Relaxed structures: PtTeSe on HfNCl

In the stack, the two sheets are strained by up to about 3% to share a cell.

The stack (Cl26Hf26N26Pt12Se12Te12), relaxed in r2SCAN+rVV10:
114
Lattice="13.065 0 0 -6.5325 11.3146 0 0 0 26.3703" pbc="T T F"
Cl 2.01 0.579 7.043
Cl 11.558 1.451 7.043
Cl 8.041 2.323 7.043
Cl 4.523 3.189 7.043
Cl 1.005 4.062 7.042
Cl -2.512 4.93 7.044
Cl 7.033 5.803 7.043
Cl 3.519 6.674 7.044
Cl 0 7.543 7.044
Cl -3.518 8.413 7.042
Cl 6.029 9.284 7.043
Cl 2.512 10.154 7.042
Cl -1.007 11.025 7.044
Hf 0 0 8.827
Hf 9.548 0.87 8.825
Hf 6.029 1.74 8.825
Hf 2.511 2.611 8.826
Hf -1.005 3.482 8.826
Hf 8.543 4.353 8.825
Hf 5.024 5.223 8.825
Hf 1.507 6.092 8.826
Hf -2.01 6.963 8.826
Hf 7.537 7.834 8.826
Hf 4.02 8.703 8.826
Hf 0.503 9.573 8.825
Hf -3.016 10.444 8.826
N 7.538 0.29 9.253
N 4.019 1.16 9.253
N 0.501 2.031 9.254
N 10.05 2.901 9.253
N 6.532 3.772 9.253
N 3.014 4.642 9.253
N -0.503 5.513 9.254
N 9.045 6.384 9.253
N 5.528 7.253 9.254
N 2.01 8.122 9.254
N -1.507 8.994 9.253
N -5.025 9.864 9.255
N 4.523 10.733 9.254
N 0 0 10.959
N 9.549 0.87 10.956
N 6.029 1.739 10.954
N 2.51 2.611 10.957
N -1.004 3.484 10.957
N 8.543 4.354 10.954
N 5.022 5.222 10.955
N 1.506 6.092 10.957
N -2.009 6.964 10.957
N 7.537 7.834 10.959
N 4.02 8.702 10.958
N 0.504 9.572 10.956
N -3.015 10.443 10.958
Hf 7.538 0.289 11.383
Hf 4.019 1.16 11.385
Hf 0.502 2.031 11.389
Hf 10.05 2.902 11.384
Hf 6.532 3.772 11.382
Hf 3.014 4.642 11.387
Hf -0.503 5.513 11.388
Hf 9.045 6.383 11.386
Hf 5.527 7.253 11.388
Hf 2.01 8.122 11.388
Hf -1.507 8.993 11.387
Hf -5.025 9.864 11.39
Hf 4.523 10.734 11.388
Cl 8.043 2.326 13.146
Cl 2.012 0.573 13.171
Cl 11.56 1.459 13.167
Cl 4.521 3.178 13.154
Cl 1.003 4.059 13.172
Cl -2.519 4.94 13.164
Cl 7.022 5.803 13.158
Cl 3.515 6.668 13.17
Cl 0.003 7.544 13.173
Cl -3.521 8.414 13.172
Cl 6.027 9.286 13.174
Cl 2.522 10.159 13.165
Cl -0.996 11.021 13.159
Se 4.66 0.175 16.615
Se 11.196 0.164 16.609
Se 1.398 2.059 16.606
Se 7.93 2.052 16.625
Se -1.864 3.935 16.612
Se 4.667 3.95 16.62
Se 1.4 5.83 16.605
Se 7.94 5.827 16.617
Se -1.866 7.712 16.605
Se 4.667 7.715 16.607
Se -5.133 9.6 16.604
Se 1.392 9.595 16.611
Pt 0.311 0.17 17.946
Pt 0.312 3.942 17.948
Pt 0.309 7.711 17.949
Pt 6.844 7.714 17.948
Pt -2.957 9.598 17.947
Pt 3.576 9.598 17.948
Pt 6.84 0.168 17.954
Pt 3.575 2.058 17.952
Pt 10.111 2.053 17.953
Pt 6.844 3.943 17.956
Pt -2.953 5.827 17.951
Pt 3.576 5.831 17.951
Te 2.487 0.169 19.403
Te 9.02 0.167 19.407
Te -0.775 2.056 19.405
Te 5.752 2.056 19.408
Te 2.487 3.945 19.407
Te 9.024 3.941 19.408
Te -0.776 5.826 19.408
Te 5.754 5.831 19.407
Te -4.044 7.713 19.404
Te 2.485 7.714 19.407
Te -0.782 9.595 19.407
Te 5.753 9.6 19.402
